Relaxed structures from a DFT study of the aqueous equilibrium [Co(C2H7O7P2)(H2O)4]⁺ ⇌ [Co(C2H6O7P2)(H2O)4] + H⁺; ligand, in any protonation state: 1-hydroxyethane-1,1-diphosphonate

They can include metastable forms and fragments. Learned potentials proposed many of the starting structures.

A dissolved species (2 C, 1 Co, 17 H, 12 O and 2 P atoms, charge +1, quartet), relaxed in B3LYP-D4 in a continuum of water:
34
pbc="F F F"
Co -0.753 0.237 -2.021
O 2.538 0.181 0.288
P 2.092 0.392 1.69
O 3.256 0.169 2.743
O 1.638 1.85 2.076
C 0.675 -0.719 2.127
C 0.473 -0.76 3.642
O 0.982 -2.037 1.684
P -0.839 -0.084 1.253
O -0.809 -0.652 -0.144
O -0.87 1.418 1.397
O -2.105 -0.647 2.048
H -0.357 -1.438 3.882
H 1.385 -1.126 4.132
H 0.237 0.238 4.035
O -0.742 2.201 -1.189
O -0.727 0.986 -4.024
O 1.341 0.321 -2.088
O -2.892 0.312 -2.021
O -0.886 -1.695 -2.93
H 3.872 -0.553 2.524
H 0.665 1.969 1.857
H 0.933 -2.071 0.713
H -2.308 -1.587 1.892
H 0.079 2.685 -1.369
H -0.79 2.109 -0.204
H -0.376 1.886 -4.123
H -1.59 0.997 -4.468
H 1.78 0.253 -1.198
H 1.774 -0.333 -2.657
H -3.272 0.207 -1.133
H -3.323 -0.367 -2.566
H -0.177 -1.915 -3.555
H -0.903 -2.427 -2.292

A dissolved species (2 C, 1 Co, 15 H, 11 O and 2 P atoms, charge +1, quartet), relaxed in B3LYP-D4 in a continuum of water:
31
pbc="F F F"
Co -0.018 -0.916 -1.423
O 1.219 0.416 -0.407
P 0.688 1.753 0.077
O -0.203 2.527 -0.847
O 1.911 2.701 0.475
C -0.288 1.439 1.63
C 0.554 1.512 2.902
O -1.351 2.391 1.723
P -1.093 -0.216 1.471
O -1.496 -0.505 0.055
O -0.181 -1.337 2.082
O -2.294 -0.201 2.494
H -0.053 1.248 3.78
H 1.41 0.826 2.847
H 0.927 2.538 3.027
O -0.938 0.595 -2.594
O 1.445 -1.322 -2.891
O 0.91 -2.426 -0.099
O -1.275 -2.412 -2.207
H 2.655 2.26 0.921
H -1.583 2.683 0.822
H 0.312 -1.856 1.383
H -2.834 0.612 2.47
H -0.759 1.441 -2.108
H -0.561 0.708 -3.48
H 1.142 -1.813 -3.672
H 2.231 -1.797 -2.575
H 0.666 -3.347 -0.296
H 1.882 -2.403 -0.11
H -2.128 -2.111 -2.558
H -0.895 -2.988 -2.89

A dissolved species (2 C, 1 Co, 17 H, 12 O and 2 P atoms, charge +1, quartet), relaxed in B3LYP-D4 in a continuum of water:
34
pbc="F F F"
Co -0.708 0.012 -2.021
O 2.448 0.665 0.407
P 1.932 0.688 1.8
O 3.088 0.678 2.885
O 1.153 1.984 2.242
C 0.795 -0.738 2.131
C 0.576 -0.909 3.635
O 1.408 -1.924 1.633
P -0.805 -0.424 1.234
O -0.625 -0.924 -0.176
O -1.161 1.033 1.419
O -1.901 -1.384 1.889
H -0.09 -1.765 3.814
H 1.537 -1.099 4.133
H 0.123 -0.01 4.073
O 1.4 0.116 -1.984
O -0.81 0.901 -3.963
O -0.547 -1.879 -3.002
O -0.927 1.937 -1.119
O -2.831 -0.175 -2.092
H 3.866 0.141 2.654
H 0.186 1.899 1.985
H 1.374 -1.918 0.661
H -2.249 -1.096 2.751
H 1.777 0.344 -1.093
H 1.795 0.738 -2.613
H -1.013 1.85 -3.974
H -0.015 0.8 -4.511
H 0.335 -2.283 -2.955
H -0.783 -1.884 -3.943
H -1.071 1.797 -0.15
H -1.706 2.421 -1.435
H -3.304 0.307 -1.393
H -3.248 0.101 -2.924

A dissolved species (2 C, 1 Co, 15 H, 11 O and 2 P atoms, charge +1, quartet), relaxed in B3LYP-D4 in a continuum of water:
31
pbc="F F F"
Co 0.024 -0.929 -1.427
O 1.243 0.446 -0.459
P 0.692 1.777 0.02
O -0.237 2.517 -0.895
O 1.901 2.757 0.379
C -0.243 1.461 1.597
C 0.63 1.555 2.847
O -1.314 2.402 1.708
P -1.032 -0.206 1.471
O -1.446 -0.523 0.065
O -0.103 -1.307 2.091
O -2.223 -0.184 2.506
H 0.047 1.29 3.742
H 1.493 0.879 2.776
H 0.992 2.587 2.955
O -0.865 0.562 -2.663
O 1.485 -1.358 -2.883
O 0.977 -2.409 -0.088
O -1.241 -2.434 -2.183
H 2.667 2.339 0.81
H -1.572 2.682 0.81
H 0.39 -1.83 1.395
H -2.76 0.631 2.484
H -1.813 0.43 -2.819
H -0.786 1.401 -2.141
H 1.163 -1.721 -3.724
H 2.207 -1.944 -2.604
H 0.739 -3.334 -0.268
H 1.949 -2.378 -0.11
H -2.101 -2.144 -2.53
H -0.864 -3.015 -2.864

A dissolved species (2 C, 1 Co, 15 H, 11 O and 2 P atoms, charge +1, quartet), relaxed in B3LYP-D4 in a continuum of water:
31
pbc="F F F"
Co 0.025 -0.932 -1.426
O 1.243 0.449 -0.461
P 0.686 1.778 0.015
O -0.245 2.514 -0.902
O 1.89 2.765 0.372
C -0.248 1.463 1.593
C 0.625 1.558 2.842
O -1.319 2.404 1.704
P -1.036 -0.204 1.469
O -1.446 -0.526 0.062
O -0.11 -1.304 2.095
O -2.232 -0.178 2.499
H 0.044 1.292 3.738
H 1.489 0.882 2.771
H 0.987 2.59 2.95
O -0.868 0.554 -2.666
O 1.493 -1.363 -2.875
O 0.972 -2.41 -0.078
O -1.233 -2.436 -2.199
H 2.656 2.353 0.81
H -1.577 2.685 0.807
H 0.386 -1.827 1.4
H -2.76 0.643 2.478
H -1.816 0.418 -2.821
H -0.791 1.395 -2.146
H 1.189 -1.817 -3.678
H 2.259 -1.87 -2.561
H 0.727 -3.334 -0.252
H 1.944 -2.385 -0.105
H -2.087 -2.142 -2.555
H -0.848 -3.012 -2.88

A dissolved species with 12 outer waters (2 C, 1 Co, 41 H, 24 O and 2 P atoms, charge +1, quartet), relaxed in B3LYP-D4 in a continuum of water:
70
pbc="F F F"
Co -0.899 -0.072 -1.046
O 2.448 1.16 0.524
P 2.451 0.996 2.01
O 3.867 1.079 2.649
O 1.669 2.113 2.805
C 1.651 -0.617 2.482
C 1.994 -0.969 3.928
O 2.174 -1.648 1.64
P -0.185 -0.502 2.195
O -0.449 -1.009 0.792
O -0.628 0.932 2.443
O -0.806 -1.492 3.253
H 1.546 -1.935 4.191
H 3.084 -1.037 4.047
H 1.613 -0.203 4.618
O 1.16 -0.179 -1.405
O -1.285 0.917 -2.927
O -1.203 -1.881 -2.134
O -0.828 1.863 -0.142
O -2.975 -0.272 -0.515
H 4.664 0.664 2.12
H 0.686 1.916 2.768
H 1.781 -1.577 0.752
H -1.805 -1.653 3.147
H 1.681 0.302 -0.717
H 1.52 0.077 -2.285
H -0.67 1.69 -3.019
H -1.033 0.299 -3.651
H -0.944 -2.662 -1.594
H -0.708 -1.886 -2.979
H -0.725 1.715 0.824
H -1.696 2.331 -0.228
H -3.158 0.185 0.349
H -3.527 0.192 -1.185
O -3.926 1.42 -2.444
H -3.03 1.314 -2.842
H -4.565 1.381 -3.171
O -3.369 -1.799 2.899
H -3.868 -2.29 3.57
H -3.514 -2.27 2.036
O -0.14 -1.024 -4.536
H -0.286 -1.252 -5.466
H 0.716 -0.537 -4.498
O 5.82 0.017 1.454
H 5.894 0.31 0.532
H 5.541 -0.939 1.413
O 0.607 2.853 -3.172
H 0.452 3.669 -3.671
H 1.07 3.12 -2.333
O -3.403 0.866 1.921
H -2.473 1.046 2.179
H -3.605 0.024 2.38
O -3.335 2.997 -0.214
H -3.685 2.546 -1.012
H -3.648 2.45 0.529
O 1.955 0.611 -3.917
H 2.88 0.717 -4.184
H 1.581 1.52 -3.811
O -3.532 -2.813 0.394
H -4.361 -3.189 0.063
H -3.421 -1.946 -0.067
O -0.848 -3.611 -0.004
H -1.819 -3.582 0.125
H -0.564 -2.762 0.405
O 1.915 3.476 -0.88
H 2.119 2.669 -0.351
H 2.775 3.889 -1.049
O 4.82 -2.464 1.587
H 3.868 -2.213 1.608
H 4.915 -3.042 0.815

A dissolved species with 12 outer waters (2 C, 1 Co, 39 H, 23 O and 2 P atoms, charge +1, quartet), relaxed in B3LYP-D4 in a continuum of water:
67
pbc="F F F"
Co 0.299 -0.668 -0.639
O 1.774 0.536 0.319
P 1.424 1.946 0.803
O 0.55 2.752 -0.119
O 2.728 2.783 1.083
C 0.535 1.738 2.423
C 1.5 1.625 3.603
O -0.311 2.862 2.662
P -0.519 0.219 2.303
O -1.018 0.043 0.887
O 0.311 -1.014 2.794
O -1.654 0.359 3.354
H 0.946 1.413 4.529
H 2.231 0.824 3.44
H 2.036 2.576 3.723
O -0.146 0.95 -1.966
O 1.594 -1.589 -2.058
O 0.921 -2.311 0.663
O -1.394 -1.683 -1.406
H 3.532 2.341 1.528
H -0.779 3.103 1.846
H 0.635 -1.611 2.034
H -2.459 0.984 3.124
H -1.096 0.915 -2.243
H -0.013 1.763 -1.417
H 1.835 -0.954 -2.78
H 2.422 -1.902 -1.628
H 0.388 -3.15 0.515
H 1.852 -2.548 0.435
H -1.982 -1.066 -1.91
H -1.152 -2.443 -1.985
O 4.785 1.693 2.208
H 4.574 0.737 2.054
H 5.595 1.866 1.704
O 1.858 0.458 -3.793
H 1.083 0.8 -3.288
H 1.536 0.318 -4.696
O -2.749 0.408 -2.421
H -3.35 0.585 -3.183
H -3.136 0.84 -1.625
O -2.737 -2.874 0.707
H -2.336 -2.333 -0.01
H -2.541 -2.383 1.52
O -0.082 -3.757 -2.551
H -0.111 -4.146 -3.437
H 0.658 -3.109 -2.553
O -3.169 1.567 0.073
H -2.396 1.008 0.317
H -2.767 2.442 -0.155
O 3.772 -0.754 1.622
H 3.423 -1.176 2.422
H 2.989 -0.314 1.199
O -3.648 1.785 2.739
H -3.542 2.708 3.017
H -3.595 1.795 1.745
O 3.464 -2.608 -0.333
H 3.83 -2.013 0.366
H 4.003 -3.413 -0.332
O -0.509 -4.488 0.158
H -1.38 -4.09 0.387
H -0.447 -4.417 -0.817
O -4.415 0.91 -4.546
H -4.865 0.115 -4.875
H -3.951 1.265 -5.321
O -1.893 3.936 -0.463
H -0.976 3.586 -0.383
H -1.966 4.258 -1.374
